Crystal record: ScLu3Zr2 (P-62m)

ScLu3Zr2 was modelled from ScHf3Zr2 (P-62m; itself a constructed crystal) by replacing Hf by Lu.

How was it computed?
r2SCAN: meta-GGA DFT (our DFT code), gave the structure
PBEsol: plane-wave DFT (our DFT code), relaxed for itself
SevenNet-l3i5: machine-learned potential, relaxed for itself

Computing times, on virtual CPUs of a shared Intel Xeon server
Method | k-points | One run
r2SCAN (our DFT code) | 8×8×8 | 3.1 min on 2 CPUs
PBEsol (our DFT code) | 8×8×8 | 3.1 min on 1 CPU
MS-B86bl (VASP) | 8×8×8 | not given
r2SCAN+SOC (our DFT code) | 8×8×8 | 3.4 min on 4 CPUs
SevenNet-l3i5 | n/a | 1.1 s on 1 CPU
One run is the wall time to compute the 6-atom cell from scratch, at fixed geometry with those k-points, plus any analysis of its bands, orbitals and charges, which differs between methods.

The density of states is a broadened average over interpolated bands, and can be 20% or more from the value at the Fermi level itself.

What does the calculation predict?
Formation energy (eV/atom): r2SCAN gives 0.024, PBEsol gives 0.031, SevenNet-l3i5 gives 0.024
Volume per atom (Å³): r2SCAN gives 26.06, PBEsol gives 24.83, SevenNet-l3i5 gives 25.99
Bulk modulus (GPa): PBEsol gives 66, SevenNet-l3i5 gives 65
Density of states at E_F (states/eV per atom): r2SCAN gives 1.38, PBEsol gives 1.46
Shear modulus (GPa): PBEsol gives 40, SevenNet-l3i5 gives 19
Debye temperature from elasticity (K): PBEsol gives 246, SevenNet-l3i5 gives 173
Highest phonon at Γ (cm⁻¹): r2SCAN gives 179, PBEsol gives 173, SevenNet-l3i5 gives 106

It has no band gap in r2SCAN, and the states at the Fermi level are mainly Lu d and Zr d.

What is known of its stability?
At 0 K, r2SCAN finds no imaginary vibration at the zone centre. In r2SCAN it is unstable against its elements.

Where are the atoms?
The crystal is hexagonal (P-62m). Its primitive cell in POSCAR format:
ScLu3Zr2
1.0
5.8557 0 0
-2.9279 5.0712 0
0 0 5.2648
Sc Zr Lu
1 2 3
Direct
0 0 0
0.3333 0.6667 0
0.6667 0.3333 0
0.3382 0 0.5
0.6618 0.6618 0.5
0 0.3382 0.5